Relaxed point defects in Ag2CdSiTe2Se2 (C2)

Each is one defect in a periodic cell, named by the atoms that it adds and removes. Nearby atoms may have rearranged, and its site needn't be the most stable one. Unless it was free, the lattice is the bulk crystal's, which may come from another functional.

Ag in place of one Se atom (Ag13Cd6Se11Si6Te12, charge -1), loosely relaxed in r2SCAN+rVV10:
48
Lattice="-4.2161 9.0667 -5.4836 4.2161 9.0667 5.4836 5.1084 0 -10.8671" pbc="T T T"
Ag 2.759 12.297 -13.409
Ag 2.551 5.937 -12.335
Te 0.369 7.641 -11.766
Cd 4.943 9.087 -10.971
Cd 5.176 15.351 -10.59
Te 2.946 10.982 -10.215
Te 3.216 4.502 -10.072
Ag 1.182 8.979 -9.504
Ag 4.751 2.064 -8.796
Se 5.557 7.472 -8.804
Se -1.046 10.426 -8.826
Se 5.705 13.473 -8.76
Si 3.806 6.109 -8.199
Si 3.837 12.26 -8.197
Se 1.955 7.327 -7.579
Se 1.981 13.392 -7.46
Ag 6.824 8.972 -6.922
Ag -0.26 5.993 -6.808
Ag -0.256 11.91 -6.841
Te 4.715 4.467 -6.451
Te 4.754 10.787 -6.35
Te -2.044 7.995 -6.059
Cd 2.597 9.145 -5.665
Cd 2.486 2.93 -5.468
Cd 2.502 15.071 -5.355
Te 0.439 4.655 -4.516
Te 7.034 7.657 -4.49
Te 0.556 10.762 -4.464
Ag -2.155 10.062 -4.182
Ag 5.166 5.639 -4.01
Ag 5.355 11.824 -3.799
Se 3.138 7.435 -3.686
Se 3.277 13.46 -3.295
Si 1.283 6.366 -2.861
Si 1.3 0.245 -2.601
Si 7.802 9.226 -2.574
Si 1.438 12.285 -2.623
Se -0.59 7.545 -2.304
Se -0.25 13.615 -1.856
Se 5.827 10.204 -1.801
Ag 3.831 8.516 -1.424
Te 2.559 5.253 -0.981
Te 2.124 10.666 -0.785
Cd 0.937 3.334 0.141
Te 4.621 7.717 1.132
Ag 2.66 11.828 1.637
Ag 2.53 5.9 1.858
Se 3.817 10.62 3.64

Ag in place of one Se atom (Ag13Cd6Se11Si6Te12, charge -3), loosely relaxed in r2SCAN+rVV10:
48
Lattice="-4.2161 9.0667 -5.4836 4.2161 9.0667 5.4836 5.1084 0 -10.8671" pbc="T T T"
Ag 1.277 9.837 -15.52
Ag 2.566 6.097 -12.408
Te 0.176 7.476 -11.803
Te 2.824 10.782 -11.008
Te 3.209 4.753 -10.094
Ag 1.357 8.88 -9.742
Se -1.025 10.288 -8.939
Se 5.566 7.579 -8.831
Se 5.703 13.509 -8.697
Si 3.823 12.043 -8.328
Si 3.752 6.284 -8.207
Si 3.772 0.175 -8.084
Ag 5.259 2.189 -7.729
Se 1.937 7.543 -7.556
Se 1.975 13.303 -7.476
Ag -0.247 11.88 -7.074
Ag 6.691 9.067 -6.898
Ag -0.198 6.078 -6.769
Te 4.66 4.633 -6.452
Te -2.061 8.072 -6.057
Te 4.788 10.93 -6.126
Cd 2.551 2.898 -5.5
Cd 2.7 9.223 -5.52
Cd 2.201 15.022 -5.467
Te 0.477 4.585 -4.57
Te 7.18 7.644 -4.558
Te 0.544 10.881 -4.562
Ag 5.284 5.661 -3.941
Ag 5.386 12.166 -3.713
Se 3.193 7.393 -3.63
Se 3.163 13.64 -3.279
Si 1.343 6.257 -2.872
Ag -1.585 10.378 -2.916
Si 1.277 0.208 -2.665
Si 1.372 12.366 -2.652
Se -0.484 7.533 -2.424
Se 5.977 10.287 -1.964
Se -0.462 13.487 -1.905
Ag 3.945 8.687 -1.499
Te 2.465 5.086 -0.95
Te 2.156 10.764 -0.822
Cd -0.101 9.066 -0.225
Cd 0.158 15.157 0.131
Cd 0.931 3.44 0.827
Te 4.466 7.75 1.082
Ag 2.569 11.862 1.692
Ag 2.478 5.869 1.833
Se 3.823 10.586 3.624

Ag in place of one Te atom (Ag13Cd6Se12Si6Te11, charge +1), relaxed in r2SCAN+rVV10:
48
Lattice="-4.2161 9.0667 -5.4836 4.2161 9.0667 5.4836 5.1084 0 -10.8671" pbc="T T T"
Se 1.356 10.583 -14.29
Ag 2.487 5.955 -12.524
Ag 2.429 11.874 -12.355
Te 0.479 7.769 -11.812
Cd 5.063 3.204 -10.91
Cd 5.064 9.129 -10.866
Cd 5.087 15.199 -10.881
Te 2.945 4.833 -10.013
Te 2.898 10.79 -9.946
Ag 0.999 8.819 -9.328
Se -1.056 10.428 -8.851
Se 5.691 13.484 -8.882
Se 5.645 7.414 -8.822
Si 3.867 12.32 -8.15
Si 3.793 0.218 -8.137
Si 3.855 6.178 -8.068
Se 2.038 7.424 -7.422
Se 2.012 13.465 -7.442
Ag 6.659 8.989 -7.058
Ag -0.155 5.978 -7.004
Ag -0.125 11.946 -6.962
Te -2.11 7.808 -6.326
Te 4.722 10.833 -6.301
Ag 4.785 4.821 -6.242
Cd 2.556 9.211 -5.47
Cd 2.672 3.06 -5.38
Cd 2.542 15.216 -5.409
Te 0.535 4.748 -4.633
Te 7.171 7.843 -4.595
Te 0.391 10.786 -4.547
Ag -1.668 9.035 -3.899
Ag 5.223 12.036 -3.875
Ag 5.309 6.028 -3.689
Se 3.152 7.434 -3.49
Se 3.056 13.507 -3.376
Si 1.263 0.224 -2.715
Si 1.317 6.25 -2.744
Si 1.232 12.295 -2.703
Se -0.514 7.468 -2.113
Se 6.224 10.536 -1.974
Se -0.636 13.484 -2.022
Ag 4.113 8.946 -1.588
Te 2.164 4.773 -0.878
Te 2.11 10.765 -0.88
Te 4.622 7.821 0.89
Ag 2.754 11.987 1.486
Ag 2.692 5.949 1.555
Se 3.672 10.52 3.439

Ag in place of one Te atom (Ag13Cd6Se12Si6Te11, charge -1), loosely relaxed in r2SCAN+rVV10:
48
Lattice="-4.2161 9.0667 -5.4836 4.2161 9.0667 5.4836 5.1084 0 -10.8671" pbc="T T T"
Se 1.366 10.662 -14.197
Ag 2.582 6.086 -12.433
Ag 1.172 12.005 -11.976
Te 0.525 7.879 -11.8
Cd 5.083 3.259 -10.872
Cd 5.032 15.088 -10.832
Te 3.311 11.096 -10.175
Te 3.009 4.943 -9.976
Ag 1.121 9.527 -9.66
Ag 0.872 12.94 -9.467
Se 5.733 7.562 -8.915
Se 5.876 13.518 -8.762
Se -1.17 10.477 -8.664
Si 3.794 0.202 -8.218
Si 3.868 6.464 -8.056
Si 4.048 12.328 -8.054
Se 1.961 7.823 -7.805
Se 2.266 13.615 -7.424
Ag 0.034 6.197 -7.033
Ag 6.778 8.793 -6.865
Ag 0.015 12.139 -6.9
Te -2.173 7.729 -6.236
Te 4.835 10.754 -6.248
Ag 4.125 5.425 -5.92
Cd 2.58 9.138 -5.544
Cd 2.783 3.033 -5.352
Cd 2.625 15.367 -5.301
Te 0.516 4.738 -4.732
Te 0.528 10.843 -4.554
Te 7.08 7.608 -4.41
Ag -1.634 9.188 -3.96
Ag 5.359 12.06 -3.865
Se 3.298 7.226 -3.71
Se 3.186 13.592 -3.363
Si 1.376 6.249 -2.897
Si 1.329 12.403 -2.712
Si 1.23 0.178 -2.61
Se -0.404 7.547 -2.237
Se 6.21 10.461 -1.964
Se -0.605 13.397 -2.021
Ag 4.116 8.818 -1.843
Te 2.304 10.798 -0.99
Te 2.162 4.862 -0.911
Cd 0.17 9.153 -0.111
Te 4.622 7.901 0.866
Ag 2.813 11.924 1.463
Ag 2.763 5.951 1.611
Se 3.646 10.509 3.512

Ag in place of one Te atom (Ag13Cd6Se12Si6Te11, charge -3), loosely relaxed in r2SCAN+rVV10:
48
Lattice="-4.2161 9.0667 -5.4836 4.2161 9.0667 5.4836 5.1084 0 -10.8671" pbc="T T T"
Se 1.508 10.983 -14.023
Ag 2.435 6.092 -12.502
Te 0.505 7.997 -11.968
Ag 1.497 12.171 -11.759
Cd 4.898 14.96 -10.909
Cd 5.077 3.211 -10.794
Te 2.892 4.878 -10.081
Te 3.176 10.866 -9.968
Ag 0.908 9.248 -9.554
Ag 0.979 13.38 -9.343
Se 5.605 7.573 -9.117
Se -1.302 10.489 -8.766
Se 5.836 13.422 -8.81
Si 3.782 0.41 -8.517
Si 3.816 6.369 -8.193
Si 4.067 12.212 -7.996
Se 1.899 7.659 -7.7
Se 2.296 13.367 -7.139
Ag -0.142 12.07 -7.018
Ag -0.121 6.127 -6.889
Ag 6.674 8.478 -6.878
Te -2.303 7.713 -6.155
Te 4.941 10.648 -6.196
Ag 4.66 5.641 -6.102
Cd 2.665 9.057 -5.532
Cd 3.037 3.372 -5.415
Cd 2.738 15.465 -5.377
Te 6.704 6.897 -4.661
Te 0.544 4.683 -4.639
Te 0.575 10.781 -4.649
Ag -1.739 9.363 -3.995
Ag 5.255 11.996 -3.765
Se 3.227 7.286 -3.545
Se 3.145 13.629 -3.366
Si 1.293 6.285 -2.839
Si 1.33 12.343 -2.782
Si 1.181 0.138 -2.6
Se -0.534 7.561 -2.296
Se -0.635 13.256 -2.08
Se 6.285 10.633 -1.827
Ag 4.269 8.909 -1.744
Te 2.297 10.823 -0.989
Te 2.096 4.863 -0.874
Cd 0.097 9.226 -0.264
Te 4.605 7.786 0.906
Ag 2.847 11.844 1.574
Ag 2.641 5.938 1.702
Se 3.552 10.357 3.615

Ag in place of one Te atom (Ag13Cd6Se12Si6Te11, charge -2, atomic moments summing to 0.6 μB), loosely relaxed in r2SCAN+rVV10:
48
Lattice="-4.2161 9.0667 -5.4836 4.2161 9.0667 5.4836 5.1084 0 -10.8671" pbc="T T T"
Se 1.401 10.823 -14.099
Ag 2.482 6.01 -12.469
Te 0.525 7.911 -11.875
Ag 1.486 12.237 -11.912
Cd 5.037 3.183 -10.862
Cd 4.932 15.025 -10.899
Te 2.922 4.875 -10.003
Te 3.15 10.907 -10.03
Ag 0.937 9.274 -9.503
Ag 1.073 13.339 -9.399
Se 5.64 7.592 -9.112
Se -1.293 10.518 -8.825
Se 5.827 13.43 -8.821
Si 3.745 0.298 -8.288
Si 3.867 6.413 -8.15
Si 4.061 12.205 -8.026
Se 1.918 7.663 -7.689
Se 2.288 13.356 -7.158
Ag -0.137 12.063 -7.049
Ag -0.104 6.107 -6.92
Ag 6.631 8.427 -6.837
Te -2.258 7.729 -6.217
Te 4.923 10.643 -6.224
Ag 4.746 5.782 -6.019
Cd 2.607 9.112 -5.525
Cd 3.079 3.443 -5.434
Cd 2.689 15.398 -5.329
Te 0.564 4.669 -4.671
Te 0.505 10.817 -4.633
Te 6.85 7.163 -4.441
Ag -1.724 9.276 -3.98
Ag 5.27 11.977 -3.813
Se 3.225 7.284 -3.592
Se 3.134 13.585 -3.356
Si 1.301 6.27 -2.861
Si 1.283 12.353 -2.758
Si 1.192 0.162 -2.64
Se -0.533 7.527 -2.281
Se -0.678 13.317 -2.056
Ag 4.173 8.883 -1.752
Se 6.246 10.58 -1.839
Te 2.261 10.829 -0.98
Te 2.087 4.839 -0.896
Cd 0.075 9.226 -0.262
Te 4.603 7.806 0.876
Ag 2.661 5.938 1.641
Ag 2.848 11.854 1.567
Se 3.537 10.335 3.582

Ag in place of one Cd atom (Ag13Cd5Se12Si6Te12, charge -1), relaxed in r2SCAN+rVV10:
48
Lattice="-4.2161 9.0667 -5.4836 4.2161 9.0667 5.4836 5.1084 0 -10.8671" pbc="T T T"
Se 1.418 10.502 -14.364
Ag 2.443 11.918 -12.454
Ag 2.47 5.882 -12.414
Te 0.502 7.766 -11.795
Te 2.994 4.763 -9.984
Te 2.96 10.816 -9.985
Ag 0.997 8.918 -9.356
Se -1.117 10.477 -8.914
Se 5.677 13.504 -8.858
Se 5.651 7.477 -8.833
Si 3.809 6.276 -8.17
Si 3.865 0.24 -8.141
Si 3.848 12.323 -8.147
Se 2.012 13.499 -7.451
Se 1.995 7.476 -7.436
Ag -0.114 5.896 -7.002
Ag 6.714 8.943 -6.961
Ag -0.133 11.973 -7.016
Te -2.056 7.802 -6.372
Te 4.712 4.775 -6.324
Te 4.725 10.819 -6.305
Cd 2.556 3.16 -5.436
Cd 2.553 9.216 -5.435
Cd 2.554 15.238 -5.433
Te 0.382 10.817 -4.563
Te 0.4 4.774 -4.548
Te 7.174 7.796 -4.494
Ag 5.222 5.896 -3.874
Ag -1.602 8.935 -3.895
Ag 5.264 11.979 -3.858
Se 3.117 7.478 -3.434
Se 3.105 13.494 -3.424
Si 1.248 0.242 -2.727
Si 1.305 6.275 -2.702
Si 1.266 12.324 -2.726
Se -0.539 7.468 -2.029
Se 6.228 10.475 -1.958
Se -0.559 13.513 -2.018
Ag 4.119 8.913 -1.511
Te 2.131 4.76 -0.894
Te 2.153 10.814 -0.89
Ag 0.009 3.195 0.001
Cd 0.002 9.182 -0.001
Cd 0.006 15.254 -0.001
Te 4.608 7.767 0.93
Ag 2.628 5.885 1.536
Ag 2.68 11.908 1.577
Se 3.696 10.505 3.498

Cd in place of one Se atom (Ag12Cd7Se11Si6Te12, charge +2), relaxed in r2SCAN+rVV10:
48
Lattice="-4.2161 9.0667 -5.4836 4.2161 9.0667 5.4836 5.1084 0 -10.8671" pbc="T T T"
Cd 1.548 10.632 -14.316
Ag 2.489 5.867 -12.473
Ag 2.744 12.145 -12.254
Te 0.513 7.729 -11.823
Cd 5.069 9.186 -10.842
Cd 5.08 15.185 -10.793
Te 2.914 4.713 -10.009
Te 2.889 10.752 -9.938
Ag 0.972 8.792 -9.353
Se -1.081 10.427 -8.853
Se 5.671 13.443 -8.857
Se 5.64 7.448 -8.845
Si 3.826 6.235 -8.188
Si 3.825 12.307 -8.141
Se 2.048 13.598 -7.482
Se 2.01 7.396 -7.43
Ag -0.026 12.054 -7.159
Ag -0.22 6.035 -6.895
Ag 6.569 8.901 -6.902
Te 4.684 4.575 -6.446
Te 4.693 10.826 -6.285
Te -2.158 7.883 -6.182
Cd 2.551 9.18 -5.455
Cd 2.518 3.065 -5.363
Cd 2.567 15.21 -5.346
Te 0.411 4.752 -4.555
Te 0.455 10.977 -4.643
Te 7.078 7.693 -4.509
Ag 5.115 5.721 -4.013
Ag -1.254 9.057 -3.903
Ag 5.183 11.908 -3.811
Se 3.148 7.444 -3.462
Se 3.175 13.548 -3.329
Si 1.304 6.281 -2.756
Si 1.272 0.244 -2.658
Si 1.337 12.349 -2.687
Si 7.868 9.147 -2.628
Se -0.45 13.659 -2.123
Se -0.536 7.457 -2.019
Se 6.136 10.425 -1.924
Ag 3.987 8.92 -1.522
Te 2.234 4.814 -0.915
Te 2.107 10.818 -0.835
Cd -0.072 3.404 -0.361
Te 4.667 7.846 0.931
Ag 2.669 6.035 1.48
Ag 2.715 11.939 1.613
Se 3.609 10.43 3.529

Cd in place of one Se atom (Ag12Cd7Se11Si6Te12, charge -2), loosely relaxed in r2SCAN+rVV10:
48
Lattice="-4.2161 9.0667 -5.4836 4.2161 9.0667 5.4836 5.1084 0 -10.8671" pbc="T T T"
Cd 1.426 10.663 -14.325
Ag 2.314 5.99 -12.496
Ag 3.217 11.478 -12.496
Te 0.332 7.742 -11.728
Cd 4.608 9.292 -11.289
Cd 5.113 15.339 -10.806
Te 2.914 4.818 -10.098
Te 2.747 10.957 -9.813
Ag 1.042 8.762 -9.279
Se 5.452 7.629 -8.999
Se -1.104 10.416 -8.9
Se 5.64 13.495 -8.892
Si 3.82 6.222 -8.235
Si 3.811 12.375 -8.047
Se 2 13.613 -7.395
Se 2.036 7.369 -7.328
Ag -0.156 12.027 -7.109
Ag 6.697 8.784 -7
Ag -0.399 6.216 -6.726
Te 4.875 4.49 -6.64
Te 4.891 10.903 -6.288
Te -2.164 8.18 -6
Cd 2.7 2.99 -5.581
Cd 2.812 9.188 -5.478
Cd 2.524 15.174 -5.27
Te 0.587 4.627 -4.684
Te 0.708 10.93 -4.697
Te 7.008 7.649 -4.516
Ag 5.129 5.551 -4.128
Ag 5.298 11.993 -3.763
Se 3.226 7.382 -3.509
Ag -1.245 9.479 -3.389
Se 3.238 13.598 -3.197
Si 1.397 6.163 -2.844
Si 1.226 0.272 -2.664
Si 7.869 9.259 -2.66
Si 1.374 12.381 -2.712
Se -0.514 7.243 -2.248
Se -0.435 13.638 -2.046
Se 5.945 10.316 -1.902
Ag 3.855 8.753 -1.393
Te 2.256 4.893 -0.879
Te 1.957 10.738 -0.862
Cd 0.154 3.181 -0.025
Te 4.593 7.725 1.07
Ag 2.706 11.999 1.453
Ag 2.424 6.043 1.686
Se 3.591 10.522 3.394

Cd in place of one Se atom (Ag12Cd7Se11Si6Te12, charge +1, atomic moments summing to 0.6 μB), relaxed in r2SCAN+rVV10:
48
Lattice="-4.2161 9.0667 -5.4836 4.2161 9.0667 5.4836 5.1084 0 -10.8671" pbc="T T T"
Cd 1.493 10.706 -14.311
Ag 2.452 5.852 -12.457
Ag 2.768 12.154 -12.283
Te 0.478 7.711 -11.794
Cd 5.03 9.166 -10.865
Cd 5.067 15.243 -10.782
Te 2.973 4.676 -10.025
Te 2.875 10.765 -9.951
Ag 0.955 8.794 -9.341
Se -1.098 10.442 -8.865
Se 5.68 13.453 -8.887
Se 5.62 7.452 -8.842
Si 3.821 6.208 -8.189
Si 3.837 12.317 -8.161
Se 2.057 13.583 -7.486
Se 2.016 7.392 -7.431
Ag -0.045 12.052 -7.155
Ag -0.236 6.059 -6.885
Ag 6.611 8.86 -6.891
Te 4.673 4.559 -6.437
Te 4.748 10.839 -6.324
Te -2.15 7.917 -6.173
Cd 2.606 9.211 -5.494
Cd 2.485 3.032 -5.427
Cd 2.572 15.186 -5.333
Te 0.52 10.981 -4.652
Te 0.409 4.75 -4.566
Te 7.051 7.683 -4.478
Ag 5.087 5.717 -4.005
Ag -1.285 9.144 -3.89
Ag 5.21 11.9 -3.821
Se 3.124 7.465 -3.501
Se 3.204 13.534 -3.307
Si 1.284 6.312 -2.788
Si 1.262 0.251 -2.66
Si 1.357 12.346 -2.684
Si 7.899 9.198 -2.626
Se -0.579 7.461 -2.055
Se -0.408 13.675 -2.104
Se 6.061 10.376 -1.916
Ag 3.945 8.846 -1.484
Te 2.261 4.88 -0.957
Te 2.086 10.789 -0.832
Cd 0.093 3.333 -0.225
Te 4.656 7.803 0.973
Ag 2.625 5.999 1.506
Ag 2.723 11.923 1.598
Se 3.624 10.459 3.537

Cd in place of one Se atom (Ag12Cd7Se11Si6Te12, charge -1, atomic moments summing to 0.5 μB), relaxed in r2SCAN+rVV10:
48
Lattice="-4.2161 9.0667 -5.4836 4.2161 9.0667 5.4836 5.1084 0 -10.8671" pbc="T T T"
Cd 1.339 10.72 -14.205
Ag 2.345 5.908 -12.465
Ag 3.264 11.514 -12.533
Te 0.393 7.789 -11.82
Cd 4.749 9.281 -11.152
Cd 5.112 15.365 -10.774
Te 2.958 4.721 -10.085
Te 2.76 10.906 -9.882
Ag 0.999 8.735 -9.311
Se 5.499 7.566 -8.98
Se -1.081 10.439 -8.879
Se 5.657 13.482 -8.909
Si 3.836 6.188 -8.229
Si 3.824 12.355 -8.108
Se 2.032 7.341 -7.376
Se 2.037 13.611 -7.443
Ag -0.106 12.056 -7.098
Ag 6.65 8.795 -6.981
Ag -0.375 6.17 -6.741
Te 4.856 4.457 -6.626
Te 4.852 10.879 -6.32
Te -2.127 8.144 -6.016
Cd 2.642 3.023 -5.532
Cd 2.766 9.162 -5.502
Cd 2.6 15.207 -5.324
Te 0.705 10.951 -4.675
Te 0.524 4.668 -4.613
Te 6.975 7.656 -4.511
Ag 5.092 5.557 -4.128
Ag 5.245 11.944 -3.792
Se 3.182 7.378 -3.501
Ag -1.348 9.522 -3.535
Se 3.257 13.614 -3.236
Si 1.323 6.235 -2.799
Si 7.761 9.303 -2.684
Si 1.398 12.405 -2.707
Si 1.266 0.267 -2.649
Se -0.58 7.371 -2.204
Se -0.399 13.662 -2.028
Se 5.872 10.338 -1.862
Ag 3.835 8.706 -1.379
Te 2.251 4.905 -0.879
Te 2.009 10.761 -0.859
Cd 0.166 3.2 -0.094
Te 4.652 7.722 1.072
Ag 2.713 11.953 1.51
Ag 2.501 6.029 1.664
Se 3.613 10.488 3.457

Cd in place of one Te atom (Ag12Cd7Se12Si6Te11, charge +2), loosely relaxed in r2SCAN+rVV10:
48
Lattice="-4.2161 9.0667 -5.4836 4.2161 9.0667 5.4836 5.1084 0 -10.8671" pbc="T T T"
Se 1.359 10.64 -14.261
Ag 2.506 5.978 -12.596
Ag 2.518 11.885 -12.354
Te 0.511 7.779 -11.807
Te 2.999 4.893 -10.045
Te 2.886 10.812 -9.925
Ag 1.016 8.801 -9.315
Se 5.716 7.57 -8.958
Se 5.755 13.404 -8.869
Se -1.068 10.353 -8.768
Si 3.919 6.374 -8.259
Si 3.825 0.226 -8.12
Si 3.89 12.318 -8.129
Se 2.133 7.482 -7.392
Se 2.037 13.471 -7.421
Ag -0.096 6.097 -7.126
Ag 6.587 9.001 -7.012
Ag -0.113 11.979 -6.99
Cd 5.168 5.102 -6.27
Te -2.067 7.801 -6.248
Te 4.746 10.879 -6.249
Cd 2.61 9.267 -5.394
Cd 2.543 15.259 -5.429
Cd 2.049 2.654 -5.206
Te 0.444 4.862 -4.685
Te 7.304 7.842 -4.625
Te 0.415 10.823 -4.567
Ag -1.653 9.132 -3.866
Ag 5.247 12.168 -3.868
Ag 5.454 6.141 -3.61
Se 3.182 7.384 -3.523
Se 3.07 13.57 -3.399
Si 1.329 6.249 -2.741
Si 1.27 12.33 -2.733
Si 1.25 0.154 -2.638
Se -0.494 7.493 -2.134
Se 6.181 10.508 -2.074
Se -0.6 13.518 -2.04
Ag 4.117 8.877 -1.619
Te 2.17 4.771 -0.885
Te 2.164 10.783 -0.941
Cd -0.024 3.19 -0.072
Cd -0.058 9.262 -0.115
Cd 0.084 15.116 0.027
Te 4.623 7.833 0.903
Ag 2.859 11.915 1.448
Ag 2.689 5.957 1.54
Se 3.666 10.484 3.46

Cd in place of one Te atom (Ag12Cd7Se12Si6Te11, charge -2), loosely relaxed in r2SCAN+rVV10:
48
Lattice="-4.2161 9.0667 -5.4836 4.2161 9.0667 5.4836 5.1084 0 -10.8671" pbc="T T T"
Se 1.399 10.871 -13.993
Ag 2.488 6.089 -12.555
Te 0.526 7.906 -11.772
Ag 1.256 12.118 -11.643
Cd 4.923 15.043 -10.891
Cd 5.096 3.174 -10.846
Te 2.984 4.898 -10.105
Te 3.112 10.833 -10.022
Ag 0.966 9.163 -9.357
Se 5.62 7.668 -9.109
Se -1.25 10.491 -8.794
Se 5.76 13.45 -8.832
Si 3.798 0.383 -8.113
Si 3.933 6.29 -8.144
Si 3.923 12.279 -8.103
Se 1.983 7.492 -7.61
Se 2.165 13.608 -7.516
Ag -0.028 12.144 -7.103
Ag -0.157 6.048 -6.919
Ag 6.659 8.662 -6.906
Cd 5.991 5.733 -6.515
Te 4.778 10.743 -6.272
Te -2.234 7.745 -6.166
Cd 2.638 9.012 -5.511
Cd 2.845 3.322 -5.437
Cd 2.633 15.31 -5.426
Te 0.575 10.801 -4.704
Te 0.443 4.694 -4.592
Te 7.146 7.705 -4.383
Ag 4.73 4.84 -4.163
Ag -1.705 9.356 -3.967
Ag 5.371 12.007 -3.874
Se 3.302 7.199 -3.551
Se 3.223 13.58 -3.433
Si 1.328 6.239 -2.809
Si 1.41 12.313 -2.822
Si 1.236 0.151 -2.614
Se -0.466 7.572 -2.267
Se -0.538 13.269 -2.051
Se 6.152 10.562 -1.862
Ag 4.199 8.739 -1.643
Te 2.363 10.802 -1.016
Te 2.141 4.846 -0.829
Cd 0.114 9.314 -0.279
Te 4.608 7.735 0.961
Ag 2.729 11.833 1.539
Ag 2.559 5.949 1.831
Se 3.602 10.408 3.553

Cd in place of one Te atom (Ag12Cd7Se12Si6Te11, charge +1, atomic moments summing to 0.6 μB), relaxed in r2SCAN+rVV10:
48
Lattice="-4.2161 9.0667 -5.4836 4.2161 9.0667 5.4836 5.1084 0 -10.8671" pbc="T T T"
Se 1.351 10.643 -14.274
Ag 2.541 5.969 -12.582
Ag 2.433 11.945 -12.335
Te 0.521 7.782 -11.853
Cd 5.049 3.229 -10.923
Cd 5.109 15.174 -10.85
Te 2.932 4.885 -10.055
Te 2.941 10.795 -9.946
Ag 0.974 8.876 -9.4
Se 5.724 7.503 -8.946
Se 5.733 13.455 -8.886
Se -1.06 10.405 -8.753
Si 3.898 6.332 -8.216
Si 3.798 0.245 -8.139
Si 3.903 12.308 -8.139
Se 2.063 7.512 -7.488
Se 2.072 13.47 -7.403
Ag -0.132 6.071 -7.065
Ag 6.676 8.967 -7.068
Ag -0.07 11.982 -6.939
Te -2.116 7.804 -6.265
Te 4.767 10.83 -6.288
Cd 4.631 4.814 -6.172
Cd 2.598 9.217 -5.467
Cd 2.598 15.247 -5.397
Cd 2.626 2.973 -5.255
Te 0.542 4.81 -4.683
Te 7.197 7.844 -4.599
Te 0.441 10.797 -4.539
Ag -1.666 9.12 -3.879
Ag 5.258 12.046 -3.872
Ag 5.365 6.007 -3.681
Se 3.197 7.429 -3.499
Se 3.098 13.527 -3.376
Si 1.337 6.27 -2.766
Si 1.262 0.198 -2.666
Si 1.266 12.323 -2.707
Se -0.483 7.504 -2.139
Se 6.227 10.55 -1.958
Se -0.611 13.513 -2.034
Ag 4.13 8.941 -1.591
Te 2.162 4.771 -0.91
Te 2.163 10.803 -0.894
Cd -0.011 9.21 -0.06
Te 4.655 7.831 0.897
Ag 2.728 5.942 1.51
Ag 2.844 12 1.472
Se 3.674 10.519 3.443

Cd in place of one Te atom (Ag12Cd7Se12Si6Te11, charge -1, atomic moments summing to 0.5 μB), relaxed in r2SCAN+rVV10:
48
Lattice="-4.2161 9.0667 -5.4836 4.2161 9.0667 5.4836 5.1084 0 -10.8671" pbc="T T T"
Se 1.384 10.826 -14.014
Ag 2.505 6.073 -12.49
Te 0.511 7.891 -11.796
Ag 1.247 12.025 -11.588
Cd 5.059 15.068 -10.875
Cd 5.114 3.177 -10.85
Te 3.206 10.852 -10.053
Te 2.984 4.879 -10.048
Ag 1.023 9.249 -9.438
Se 5.671 7.709 -9.155
Se -1.22 10.503 -8.787
Se 5.817 13.455 -8.803
Si 3.918 6.45 -8.264
Si 3.81 0.308 -8.176
Si 3.98 12.276 -8.1
Se 1.992 7.59 -7.626
Se 2.199 13.559 -7.478
Ag -0.1 6.062 -6.952
Ag -0.052 12.146 -7.049
Ag 6.694 8.579 -6.904
Cd 5.496 5.707 -6.393
Te 4.844 10.731 -6.279
Te -2.161 7.778 -6.193
Cd 2.806 3.24 -5.462
Cd 2.655 9.089 -5.484
Cd 2.598 15.335 -5.43
Te 0.562 10.842 -4.651
Te 0.467 4.685 -4.633
Te 7.11 7.552 -4.418
Ag 4.657 4.671 -3.994
Ag -1.693 9.358 -3.96
Ag 5.293 12.012 -3.874
Se 3.303 7.196 -3.579
Se 3.181 13.622 -3.431
Si 1.339 6.231 -2.833
Si 1.36 12.382 -2.786
Si 1.244 0.17 -2.621
Se -0.472 7.544 -2.302
Se -0.598 13.307 -1.992
Se 6.179 10.51 -1.932
Ag 4.182 8.738 -1.669
Te 2.385 10.857 -1.033
Te 2.143 4.875 -0.82
Cd 0.171 9.304 -0.375
Te 4.589 7.777 0.953
Ag 2.766 11.823 1.552
Ag 2.575 5.982 1.875
Se 3.607 10.397 3.571

Cd in place of one Ag atom (Ag11Cd7Se12Si6Te12, charge +1), loosely relaxed in r2SCAN+rVV10:
48
Lattice="-4.2161 9.0667 -5.4836 4.2161 9.0667 5.4836 5.1084 0 -10.8671" pbc="T T T"
Se 1.442 10.526 -14.322
Ag 2.425 5.877 -12.426
Ag 2.473 11.959 -12.396
Te 0.512 7.791 -11.792
Cd 5.102 9.243 -10.821
Cd 5.061 15.207 -10.838
Te 2.946 4.754 -9.982
Te 2.927 10.815 -9.958
Ag 0.992 8.909 -9.33
Se 5.657 7.457 -8.874
Se -1.111 10.481 -8.912
Se 5.666 13.488 -8.855
Si 3.832 6.276 -8.161
Si 3.829 0.211 -8.142
Si 3.826 12.328 -8.136
Se 1.992 7.438 -7.449
Se 2.005 13.523 -7.435
Ag -0.125 11.983 -7.059
Ag -0.077 5.834 -6.998
Ag 6.65 8.905 -6.968
Te -2.073 7.733 -6.391
Te 4.723 4.777 -6.323
Te 4.73 10.818 -6.315
Cd 2.605 9.167 -5.473
Cd 2.57 3.173 -5.439
Cd 2.554 15.255 -5.426
Te 0.458 10.861 -4.607
Te 0.384 4.749 -4.537
Te 7.156 7.798 -4.504
Ag 5.211 5.889 -3.867
Cd -1.535 8.997 -3.946
Ag 5.214 11.926 -3.855
Se 3.113 7.478 -3.426
Se 3.102 13.49 -3.426
Si 1.268 0.263 -2.722
Si 1.291 6.287 -2.75
Si 1.286 12.327 -2.676
Se -0.567 7.473 -2.01
Se 6.241 10.486 -1.958
Se -0.552 13.507 -2.021
Ag 4.147 8.911 -1.515
Te 2.162 4.806 -0.893
Te 2.17 10.791 -0.88
Cd 0.001 3.2 -0.043
Te 4.611 7.797 0.949
Ag 2.659 5.901 1.566
Ag 2.651 11.908 1.581
Se 3.658 10.477 3.499
